Relaxed structures from a DFT study of Sc on Ru's site at the basal ⟨a⟩ edge dislocation in Ru (P63/mmc)

They can include metastable forms and reference structures, such as a clean host or a free molecule. Learned potentials proposed many of the starting structures, and made any amorphous part.

The defect in the dipole's cell (Ru743Sc), relaxed in PBEsol with the first 500 atoms held:
744
Lattice="41.8698 0 0 0.0729 25.5336 2.3305 0 0 9.3219" pbc="T T T"
Ru 9.901 5.577 0.554
Ru 4.471 1.298 0.74
Ru 15.733 1.311 0.733
Ru 7.262 1.406 0.698
Ru 10.095 1.443 0.69
Ru 12.938 1.419 0.696
Ru 4.173 5.471 0.749
Ru 16.022 5.474 0.738
Ru 7.103 5.578 0.681
Ru 13.245 5.621 0.669
Ru 35.215 0.752 0.82
Ru 37.989 0.869 0.803
Ru 40.768 1.008 0.784
Ru 1.676 1.15 0.764
Ru 18.534 1.159 0.763
Ru 29.698 4.915 0.788
Ru 32.416 4.92 0.789
Ru 26.981 4.971 0.786
Ru 35.134 4.976 0.785
Ru 24.264 5.072 0.781
Ru 37.849 5.077 0.781
Ru 21.541 5.201 0.775
Ru 40.57 5.202 0.775
Ru 1.43 5.335 0.768
Ru 18.815 5.339 0.767
Ru 8.628 3.496 1.405
Ru 11.547 3.532 1.365
Ru 0.19 3.17 1.537
Ru 20.036 3.173 1.536
Ru 2.963 3.311 1.514
Ru 17.249 3.324 1.504
Ru 5.788 3.47 1.456
Ru 14.428 3.473 1.461
Ru 31.063 7.032 1.546
Ru 25.691 7.139 1.548
Ru 28.376 7.061 1.546
Ru 33.751 7.065 1.547
Ru 36.436 7.144 1.549
Ru 36.339 11.405 1.531
Ru 38.963 11.541 1.546
Ru 38.817 15.85 1.534
Ru 31.051 2.791 1.58
Ru 33.801 2.825 1.576
Ru 25.554 2.906 1.566
Ru 36.548 2.911 1.566
Ru 22.799 3.031 1.552
Ru 39.3 3.033 1.553
Ru 23.013 7.254 1.551
Ru 39.115 7.257 1.551
Ru 20.35 7.39 1.56
Ru 41.782 7.389 1.557
Ru 2.553 7.53 1.575
Ru 17.712 7.539 1.58
Ru 5.15 7.698 1.622
Ru 15.136 7.723 1.636
Ru 41.578 11.687 1.561
Ru 2.316 11.837 1.58
Ru 17.971 11.848 1.583
Ru 4.92 11.984 1.602
Ru 15.368 11.998 1.605
Ru 7.533 12.089 1.621
Ru 10.146 12.115 1.636
Ru 12.755 12.094 1.623
Ru 41.43 16 1.55
Ru 2.19 16.139 1.56
Ru 4.835 16.262 1.568
Ru 7.493 16.35 1.574
Ru 15.468 16.273 1.569
Ru 10.153 16.38 1.577
Ru 12.812 16.356 1.575
Ru 7.663 7.888 1.708
Ru 12.62 7.874 1.74
Ru 10.159 7.818 1.769
Ru 11.422 5.6 2.842
Ru 8.68 5.588 2.918
Ru 8.665 1.425 3.028
Ru 11.523 1.447 3.008
Ru 14.332 1.374 3.049
Ru 5.598 5.536 3.048
Ru 36.601 0.806 3.144
Ru 39.378 0.937 3.123
Ru 0.287 1.079 3.105
Ru 19.927 1.083 3.104
Ru 3.072 1.224 3.084
Ru 17.135 1.235 3.081
Ru 5.876 1.366 3.051
Ru 28.34 4.937 3.118
Ru 31.057 4.91 3.119
Ru 33.775 4.941 3.117
Ru 25.622 5.018 3.114
Ru 36.492 5.023 3.114
Ru 22.904 5.135 3.109
Ru 39.209 5.138 3.109
Ru 0.062 5.268 3.103
Ru 20.179 5.269 3.102
Ru 2.804 5.402 3.094
Ru 17.424 5.408 3.087
Ru 14.637 5.551 3.055
Ru 33.728 9.185 3.083
Ru 36.386 9.271 3.089
Ru 39.031 9.393 3.096
Ru 20.483 9.535 3.108
Ru 41.662 9.532 3.106
Ru 2.405 9.682 3.123
Ru 17.877 9.694 3.126
Ru 38.906 13.695 3.076
Ru 41.514 13.845 3.095
Ru 2.259 13.991 3.11
Ru 4.883 14.128 3.126
Ru 15.413 14.139 3.127
Ru 7.516 14.218 3.138
Ru 12.781 14.225 3.141
Ru 10.149 14.255 3.145
Ru 38.666 18.003 3.083
Ru 41.309 18.143 3.099
Ru 2.106 18.274 3.105
Ru 4.784 18.389 3.108
Ru 15.529 18.399 3.109
Ru 7.47 18.469 3.11
Ru 10.157 18.503 3.111
Ru 12.845 18.476 3.11
Ru 38.25 22.219 3.148
Ru 41.029 22.362 3.119
Ru 1.918 22.499 3.104
Ru 4.67 22.621 3.091
Ru 15.664 22.633 3.09
Ru 7.418 22.709 3.08
Ru 10.166 22.745 3.076
Ru 12.916 22.717 3.08
Ru 4.992 9.849 3.151
Ru 15.295 9.866 3.158
Ru 7.577 9.971 3.202
Ru 10.145 9.992 3.228
Ru 12.716 9.982 3.209
Ru 10.095 3.496 3.707
Ru 12.965 3.523 3.729
Ru 4.374 3.387 3.818
Ru 15.847 3.402 3.819
Ru 7.219 3.535 3.766
Ru 6.004 24.78 3.836
Ru 14.339 24.794 3.835
Ru 8.776 24.852 3.818
Ru 11.563 24.857 3.816
Ru 29.679 2.797 3.911
Ru 32.426 2.8 3.909
Ru 35.174 2.863 3.902
Ru 24.178 2.965 3.89
Ru 37.924 2.969 3.89
Ru 21.42 3.101 3.875
Ru 40.679 3.101 3.876
Ru 1.574 3.241 3.858
Ru 18.645 3.248 3.851
Ru 29.719 7.038 3.877
Ru 32.407 7.041 3.877
Ru 27.032 7.095 3.877
Ru 35.094 7.098 3.878
Ru 24.351 7.192 3.88
Ru 37.776 7.198 3.88
Ru 21.679 7.32 3.885
Ru 40.451 7.322 3.884
Ru 1.236 7.458 3.894
Ru 19.028 7.463 3.896
Ru 3.858 7.61 3.922
Ru 16.419 7.627 3.931
Ru 37.652 11.47 3.869
Ru 40.271 11.614 3.884
Ru 1.012 11.762 3.901
Ru 3.618 11.914 3.922
Ru 16.671 11.926 3.925
Ru 6.225 12.043 3.942
Ru 14.065 12.057 3.946
Ru 40.121 15.926 3.873
Ru 0.873 16.07 3.886
Ru 3.511 16.205 3.895
Ru 16.792 16.215 3.895
Ru 6.163 16.311 3.901
Ru 14.141 16.321 3.902
Ru 8.823 16.374 3.906
Ru 11.482 16.376 3.906
Ru 39.795 20.197 3.889
Ru 0.649 20.329 3.881
Ru 3.369 20.455 3.876
Ru 16.955 20.466 3.876
Ru 6.086 20.557 3.871
Ru 8.803 20.618 3.868
Ru 11.521 20.618 3.868
Ru 14.239 20.567 3.871
Ru 36.747 24.236 3.919
Ru 39.541 24.381 3.892
Ru 0.451 24.524 3.873
Ru 3.228 24.663 3.855
Ru 17.116 24.674 3.852
Ru 6.408 7.809 3.983
Ru 13.884 7.835 4.021
Ru 8.841 12.116 3.961
Ru 11.449 12.112 3.962
Ru 8.9 7.882 4.086
Ru 11.399 7.853 4.086
Ru 10.269 5.571 5.209
Ru 13.051 5.58 5.301
Ru 40.768 1.008 5.445
Ru 1.677 1.151 5.426
Ru 18.533 1.158 5.423
Ru 4.471 1.296 5.399
Ru 15.732 1.314 5.398
Ru 7.263 1.408 5.362
Ru 10.099 1.441 5.35
Ru 12.938 1.415 5.354
Ru 29.699 4.918 5.45
Ru 32.417 4.917 5.449
Ru 26.981 4.971 5.446
Ru 35.133 4.976 5.447
Ru 24.264 5.072 5.442
Ru 37.85 5.078 5.442
Ru 21.542 5.2 5.436
Ru 40.57 5.203 5.437
Ru 1.424 5.335 5.429
Ru 18.805 5.34 5.428
Ru 4.2 5.466 5.408
Ru 16.055 5.485 5.403
Ru 6.974 5.611 5.356
Ru 35.058 9.222 5.416
Ru 37.711 9.328 5.423
Ru 40.349 9.462 5.431
Ru 1.101 9.605 5.444
Ru 19.177 9.613 5.447
Ru 37.604 13.618 5.395
Ru 40.21 13.77 5.416
Ru 0.951 13.918 5.433
Ru 3.57 14.062 5.449
Ru 39.986 18.074 5.423
Ru 0.77 18.21 5.434
Ru 3.444 18.335 5.437
Ru 6.126 18.435 5.439
Ru 14.188 18.442 5.44
Ru 8.813 18.493 5.441
Ru 11.502 18.498 5.441
Ru 0.54 22.431 5.442
Ru 3.295 22.563 5.428
Ru 17.041 22.574 5.428
Ru 6.044 22.671 5.416
Ru 8.793 22.734 5.408
Ru 11.54 22.739 5.406
Ru 14.29 22.681 5.415
Ru 35.215 0.753 5.481
Ru 37.99 0.869 5.463
Ru 3.703 9.761 5.466
Ru 16.585 9.782 5.469
Ru 6.28 9.925 5.505
Ru 14.003 9.938 5.516
Ru 16.725 14.076 5.45
Ru 6.198 14.183 5.463
Ru 8.833 14.246 5.474
Ru 14.098 14.19 5.466
Ru 11.465 14.251 5.474
Ru 39.644 22.291 5.46
Ru 8.864 9.995 5.552
Ru 11.425 9.997 5.553
Ru 8.654 3.524 6.037
Ru 5.778 3.46 6.131
Ru 11.563 3.492 6.06
Ru 14.411 3.491 6.104
Ru 10.173 24.868 6.145
Ru 31.052 2.791 6.241
Ru 33.8 2.825 6.238
Ru 25.555 2.905 6.227
Ru 36.549 2.911 6.227
Ru 22.8 3.03 6.213
Ru 39.301 3.033 6.214
Ru 0.189 3.17 6.199
Ru 20.034 3.174 6.195
Ru 2.968 3.313 6.171
Ru 17.253 3.323 6.17
Ru 31.063 7.032 6.207
Ru 25.691 7.139 6.209
Ru 28.375 7.061 6.207
Ru 33.75 7.065 6.208
Ru 36.436 7.144 6.209
Ru 23.013 7.254 6.212
Ru 39.115 7.258 6.212
Ru 20.35 7.39 6.219
Ru 41.782 7.389 6.219
Ru 2.556 7.528 6.234
Ru 17.717 7.541 6.242
Ru 36.338 11.404 6.192
Ru 38.963 11.541 6.207
Ru 41.578 11.687 6.222
Ru 2.316 11.837 6.241
Ru 17.971 11.849 6.244
Ru 38.818 15.85 6.194
Ru 41.43 15.999 6.211
Ru 2.19 16.139 6.221
Ru 4.835 16.262 6.229
Ru 7.493 16.349 6.235
Ru 15.468 16.273 6.23
Ru 10.152 16.38 6.238
Ru 12.812 16.356 6.235
Ru 38.414 20.13 6.224
Ru 41.158 20.264 6.215
Ru 2.01 20.394 6.209
Ru 4.727 20.509 6.204
Ru 15.597 20.52 6.204
Ru 7.445 20.594 6.2
Ru 10.162 20.626 6.198
Ru 12.879 20.6 6.2
Ru 38.146 24.308 6.234
Ru 40.931 24.453 6.213
Ru 1.84 24.595 6.194
Ru 18.507 24.604 6.193
Ru 4.617 24.726 6.174
Ru 15.727 24.736 6.174
Ru 7.388 24.823 6.159
Ru 12.949 24.831 6.153
Ru 5.148 7.696 6.282
Ru 15.139 7.734 6.302
Ru 4.92 11.984 6.263
Ru 15.369 11.998 6.266
Ru 7.533 12.088 6.28
Ru 10.145 12.115 6.297
Ru 12.755 12.094 6.286
Ru 10.139 7.82 6.431
Ru 7.669 7.877 6.381
Ru 12.633 7.89 6.387
Ru 8.727 5.606 7.514
Ru 11.46 5.591 7.553
Ru 3.073 1.223 7.745
Ru 17.135 1.237 7.741
Ru 5.872 1.363 7.715
Ru 8.673 1.441 7.674
Ru 11.529 1.432 7.689
Ru 14.325 1.382 7.705
Ru 5.578 5.539 7.727
Ru 14.614 5.551 7.693
Ru 33.728 9.184 7.744
Ru 38.906 13.695 7.737
Ru 38.669 18.001 7.742
Ru 7.418 22.709 7.742
Ru 10.167 22.744 7.737
Ru 12.915 22.716 7.74
Ru 36.601 0.808 7.803
Ru 39.378 0.937 7.785
Ru 0.286 1.079 7.766
Ru 19.926 1.083 7.765
Ru 28.34 4.937 7.779
Ru 31.057 4.91 7.78
Ru 33.775 4.941 7.779
Ru 25.622 5.018 7.775
Ru 36.492 5.023 7.775
Ru 22.904 5.135 7.77
Ru 39.209 5.138 7.77
Ru 0.06 5.268 7.764
Ru 20.178 5.269 7.763
Ru 2.807 5.401 7.752
Ru 17.427 5.41 7.752
Ru 36.386 9.271 7.75
Ru 39.031 9.393 7.757
Ru 20.483 9.535 7.768
Ru 41.662 9.532 7.768
Ru 2.405 9.682 7.783
Ru 17.878 9.694 7.788
Ru 4.992 9.846 7.812
Ru 15.296 9.871 7.82
Ru 41.515 13.844 7.756
Ru 2.259 13.991 7.771
Ru 4.883 14.127 7.786
Ru 15.413 14.14 7.789
Ru 7.516 14.219 7.8
Ru 12.781 14.225 7.801
Ru 10.149 14.255 7.806
Ru 41.309 18.143 7.761
Ru 2.105 18.275 7.767
Ru 4.785 18.389 7.769
Ru 15.53 18.399 7.77
Ru 7.469 18.47 7.771
Ru 10.158 18.503 7.772
Ru 12.845 18.476 7.771
Ru 38.255 22.221 7.804
Ru 41.028 22.362 7.781
Ru 1.919 22.499 7.765
Ru 4.671 22.622 7.751
Ru 15.664 22.633 7.752
Ru 7.572 9.978 7.861
Ru 10.147 9.992 7.889
Ru 12.711 9.979 7.872
Ru 7.233 3.523 8.403
Ru 10.09 3.501 8.373
Ru 12.978 3.547 8.415
Ru 21.419 3.101 8.536
Ru 40.678 3.101 8.538
Ru 1.576 3.241 8.517
Ru 18.647 3.249 8.515
Ru 4.365 3.387 8.488
Ru 15.836 3.402 8.469
Ru 29.719 7.039 8.538
Ru 32.407 7.04 8.538
Ru 27.032 7.094 8.539
Ru 35.094 7.1 8.539
Ru 24.351 7.193 8.541
Ru 37.776 7.197 8.541
Ru 21.679 7.32 8.545
Ru 40.451 7.322 8.545
Ru 37.652 11.469 8.53
Ru 40.271 11.614 8.545
Ru 40.12 15.926 8.534
Ru 0.873 16.071 8.547
Ru 39.789 20.197 8.549
Ru 0.649 20.33 8.542
Ru 3.37 20.455 8.537
Ru 16.956 20.466 8.537
Ru 6.086 20.557 8.532
Ru 8.803 20.615 8.529
Ru 11.521 20.622 8.529
Ru 14.238 20.566 8.532
Ru 0.45 24.524 8.534
Ru 3.229 24.663 8.515
Ru 17.116 24.675 8.513
Ru 6.003 24.781 8.498
Ru 8.778 24.85 8.479
Ru 14.338 24.793 8.495
Ru 11.565 24.858 8.479
Ru 29.678 2.797 8.571
Ru 32.425 2.8 8.572
Ru 35.175 2.863 8.563
Ru 24.178 2.964 8.551
Ru 37.923 2.969 8.551
Ru 1.237 7.458 8.554
Ru 19.03 7.463 8.559
Ru 3.858 7.607 8.583
Ru 16.42 7.631 8.595
Ru 1.012 11.762 8.562
Ru 3.618 11.912 8.583
Ru 16.671 11.928 8.587
Ru 6.224 12.047 8.604
Ru 8.841 12.112 8.62
Ru 11.449 12.118 8.625
Ru 14.064 12.053 8.607
Ru 3.511 16.204 8.556
Ru 16.792 16.216 8.557
Ru 6.163 16.312 8.562
Ru 14.141 16.32 8.564
Ru 8.823 16.373 8.567
Ru 11.483 16.377 8.567
Ru 36.747 24.234 8.578
Ru 39.541 24.382 8.554
Ru 6.411 7.811 8.66
Ru 13.888 7.837 8.66
Ru 8.905 7.877 8.739
Ru 11.405 7.865 8.753
Ru 35.058 9.221 10.077
Ru 37.71 9.328 10.084
Ru 40.349 9.461 10.092
Ru 1.102 9.605 10.105
Ru 19.177 9.613 10.107
Ru 3.701 9.763 10.126
Ru 16.581 9.779 10.133
Ru 37.604 13.62 10.057
Ru 40.21 13.77 10.077
Ru 0.951 13.918 10.094
Ru 3.57 14.063 10.11
Ru 16.725 14.075 10.112
Ru 6.198 14.181 10.124
Ru 8.833 14.248 10.134
Ru 11.465 14.249 10.136
Ru 14.098 14.192 10.126
Ru 39.985 18.074 10.086
Ru 0.77 18.21 10.094
Ru 3.444 18.335 10.098
Ru 6.126 18.434 10.101
Ru 14.188 18.444 10.101
Ru 8.813 18.495 10.102
Ru 11.502 18.497 10.102
Ru 39.642 22.291 10.123
Ru 0.54 22.431 10.102
Ru 3.295 22.563 10.089
Ru 17.041 22.575 10.089
Ru 6.044 22.671 10.077
Ru 8.793 22.735 10.068
Ru 11.541 22.739 10.069
Ru 14.289 22.68 10.076
Ru 6.283 9.923 10.167
Ru 14.004 9.938 10.177
Ru 8.863 10.001 10.21
Ru 11.424 9.991 10.218
Ru 4.617 24.724 10.837
Ru 15.725 24.739 10.833
Ru 7.392 24.823 10.816
Ru 12.953 24.833 10.817
Ru 10.167 24.869 10.807
Ru 38.411 20.131 10.888
Ru 41.159 20.264 10.876
Ru 2.01 20.394 10.87
Ru 4.728 20.509 10.865
Ru 15.597 20.52 10.865
Ru 7.445 20.593 10.861
Ru 10.162 20.626 10.859
Ru 12.88 20.6 10.861
Ru 38.145 24.309 10.896
Ru 40.932 24.453 10.874
Ru 1.84 24.595 10.855
Ru 18.506 24.604 10.854
Ru 26.885 0.744 0.826
Ru 29.658 0.676 0.836
Ru 32.444 0.68 0.834
Ru 24.101 0.869 0.805
Ru 21.32 1.009 0.785
Ru 31.064 15.542 1.425
Ru 28.439 11.3 1.515
Ru 31.073 11.277 1.511
Ru 33.706 11.313 1.518
Ru 25.805 11.394 1.528
Ru 23.182 11.527 1.545
Ru 28.497 15.513 1.461
Ru 25.918 15.635 1.511
Ru 33.64 15.563 1.463
Ru 36.221 15.691 1.506
Ru 23.331 15.825 1.535
Ru 28.306 2.818 1.577
Ru 20.573 11.688 1.563
Ru 20.731 16.002 1.552
Ru 18.11 16.15 1.562
Ru 31.036 17.688 2.878
Ru 28.46 13.429 3.035
Ru 31.071 13.407 3.019
Ru 33.685 13.447 3.038
Ru 28.577 17.662 2.974
Ru 33.546 17.65 2.981
Ru 36.06 17.836 3.033
Ru 25.494 0.8 3.147
Ru 22.712 0.936 3.126
Ru 28.408 9.177 3.082
Ru 31.068 9.151 3.08
Ru 25.752 9.256 3.087
Ru 23.107 9.384 3.096
Ru 25.846 13.512 3.057
Ru 36.3 13.549 3.055
Ru 23.245 13.684 3.074
Ru 20.642 13.845 3.094
Ru 18.033 14 3.112
Ru 26.04 17.793 3.075
Ru 23.493 17.994 3.081
Ru 20.863 18.146 3.104
Ru 18.206 18.285 3.107
Ru 21.185 22.365 3.125
Ru 18.418 22.508 3.106
Ru 28.269 0.702 3.16
Ru 31.055 0.667 3.165
Ru 33.828 0.711 3.159
Ru 32.61 22.002 3.218
Ru 26.805 22.105 3.225
Ru 35.44 22.076 3.198
Ru 23.963 22.217 3.157
Ru 29.686 21.965 3.278
Ru 27.121 11.347 3.85
Ru 29.756 11.28 3.845
Ru 32.388 11.286 3.845
Ru 29.791 15.533 3.762
Ru 32.346 15.532 3.771
Ru 27.208 15.59 3.79
Ru 34.934 15.608 3.817
Ru 24.627 15.747 3.846
Ru 26.931 2.859 3.901
Ru 35.023 11.353 3.854
Ru 24.491 11.452 3.869
Ru 21.877 11.608 3.885
Ru 19.271 11.768 3.904
Ru 37.517 15.772 3.853
Ru 22.036 15.92 3.878
Ru 19.423 16.076 3.888
Ru 25.201 20.076 3.922
Ru 37.054 20.057 3.905
Ru 22.404 20.199 3.899
Ru 19.677 20.339 3.886
Ru 31.134 24.09 3.95
Ru 25.479 24.235 3.929
Ru 22.685 24.38 3.897
Ru 19.899 24.53 3.873
Ru 27.957 19.922 4.012
Ru 34.142 19.962 3.988
Ru 28.305 24.104 3.963
Ru 33.953 24.12 3.952
Ru 31.375 19.917 4.078
Ru 29.805 17.665 5.223
Ru 32.309 17.633 5.261
Ru 27.315 17.686 5.303
Ru 34.804 17.724 5.321
Ru 21.319 1.008 5.446
Ru 27.079 9.213 5.414
Ru 29.738 9.159 5.411
Ru 32.399 9.162 5.412
Ru 24.428 9.319 5.422
Ru 21.792 9.457 5.431
Ru 29.769 13.415 5.352
Ru 32.378 13.422 5.36
Ru 27.152 13.478 5.371
Ru 34.996 13.487 5.377
Ru 24.54 13.599 5.391
Ru 21.943 13.765 5.416
Ru 19.338 13.924 5.434
Ru 24.789 17.901 5.372
Ru 37.363 17.924 5.4
Ru 22.18 18.074 5.427
Ru 19.538 18.218 5.436
Ru 16.868 18.346 5.439
Ru 19.8 22.438 5.446
Ru 26.881 0.747 5.48
Ru 29.666 0.675 5.496
Ru 32.44 0.684 5.496
Ru 24.103 0.868 5.465
Ru 25.379 22.139 5.518
Ru 36.862 22.147 5.486
Ru 22.574 22.287 5.471
Ru 28.247 21.988 5.577
Ru 31.156 22.026 5.562
Ru 34.006 22.017 5.569
Ru 28.502 15.546 6.105
Ru 31.067 15.533 6.098
Ru 33.646 15.552 6.122
Ru 28.306 2.82 6.238
Ru 28.439 11.306 6.174
Ru 31.072 11.278 6.175
Ru 33.705 11.316 6.18
Ru 25.805 11.388 6.188
Ru 23.183 11.53 6.206
Ru 20.573 11.689 6.224
Ru 25.912 15.638 6.152
Ru 36.229 15.687 6.171
Ru 23.334 15.838 6.197
Ru 20.732 16.001 6.213
Ru 18.109 16.149 6.223
Ru 35.671 19.99 6.247
Ru 23.8 20.125 6.244
Ru 21.039 20.27 6.221
Ru 18.316 20.404 6.211
Ru 24.085 24.301 6.243
Ru 21.293 24.454 6.216
Ru 26.579 19.974 6.305
Ru 29.714 24.102 6.277
Ru 32.546 24.092 6.295
Ru 26.893 24.154 6.273
Ru 35.354 24.174 6.26
Ru 29.856 19.942 6.428
Ru 32.55 19.939 6.411
Ru 28.584 17.687 7.501
Ru 31.066 17.701 7.563
Ru 33.546 17.658 7.593
Ru 26.051 17.762 7.636
Ru 28.41 9.176 7.743
Ru 31.068 9.156 7.741
Ru 25.752 9.26 7.75
Ru 28.466 13.425 7.691
Ru 31.069 13.427 7.687
Ru 33.687 13.444 7.7
Ru 25.846 13.527 7.713
Ru 36.299 13.552 7.718
Ru 23.246 13.686 7.735
Ru 36.067 17.842 7.71
Ru 28.275 0.698 7.823
Ru 31.048 0.674 7.832
Ru 33.831 0.712 7.818
Ru 25.49 0.804 7.804
Ru 22.71 0.936 7.786
Ru 23.109 9.385 7.758
Ru 20.642 13.845 7.756
Ru 18.033 14.001 7.773
Ru 23.494 17.99 7.75
Ru 20.865 18.148 7.761
Ru 18.207 18.284 7.769
Ru 35.458 22.078 7.834
Ru 23.982 22.211 7.822
Ru 21.184 22.363 7.788
Ru 18.421 22.508 7.767
Ru 32.579 22.009 7.93
Ru 26.796 22.05 7.869
Ru 29.725 22.065 7.903
Ru 32.353 15.534 8.433
Ru 29.765 15.57 8.429
Ru 27.121 11.345 8.511
Ru 29.755 11.294 8.501
Ru 32.387 11.29 8.505
Ru 35.023 11.353 8.517
Ru 24.494 11.465 8.527
Ru 21.878 11.609 8.546
Ru 27.213 15.571 8.46
Ru 34.933 15.617 8.482
Ru 24.636 15.751 8.517
Ru 37.516 15.773 8.513
Ru 22.04 15.919 8.534
Ru 19.676 20.338 8.547
Ru 19.899 24.529 8.535
Ru 26.931 2.857 8.563
Ru 19.271 11.768 8.564
Ru 19.425 16.076 8.55
Ru 34.261 19.934 8.608
Ru 25.177 20.026 8.596
Ru 28.319 20.05 8.617
Ru 37.032 20.066 8.57
Ru 22.424 20.199 8.557
Ru 28.291 24.133 8.606
Ru 31.142 24.082 8.644
Ru 33.958 24.132 8.603
Ru 25.486 24.231 8.583
Ru 22.687 24.379 8.557
Ru 31.014 19.955 8.765
Ru 29.864 17.717 9.873
Ru 32.289 17.655 9.891
Sc 27.328 17.878 9.927
Ru 29.771 13.412 10.014
Ru 32.378 13.42 10.02
Ru 27.152 13.486 10.032
Ru 34.994 13.492 10.039
Ru 34.795 17.747 10.012
Ru 27.079 9.228 10.075
Ru 29.739 9.159 10.07
Ru 32.398 9.161 10.072
Ru 24.428 9.318 10.081
Ru 21.792 9.457 10.092
Ru 24.542 13.595 10.054
Ru 21.941 13.762 10.075
Ru 19.338 13.925 10.096
Ru 24.766 17.886 10.066
Ru 37.36 17.922 10.057
Ru 22.189 18.072 10.084
Ru 19.541 18.218 10.098
Ru 16.866 18.346 10.1
Ru 22.572 22.292 10.13
Ru 19.8 22.437 10.107
Ru 34.039 22.027 10.186
Ru 25.359 22.142 10.156
Ru 28.24 22.062 10.228
Ru 36.854 22.149 10.157
Ru 31.136 21.989 10.289
Ru 35.614 20.013 10.923
Ru 23.786 20.133 10.903
Ru 21.041 20.267 10.881
Ru 18.316 20.404 10.871
Ru 32.553 24.102 10.944
Ru 26.879 24.178 10.928
Ru 35.353 24.177 10.924
Ru 24.08 24.307 10.9
Ru 21.292 24.456 10.877
Ru 32.851 19.903 11.011
Ru 26.64 20.09 11.003
Ru 29.714 24.078 10.968
Ru 29.409 19.914 11.063
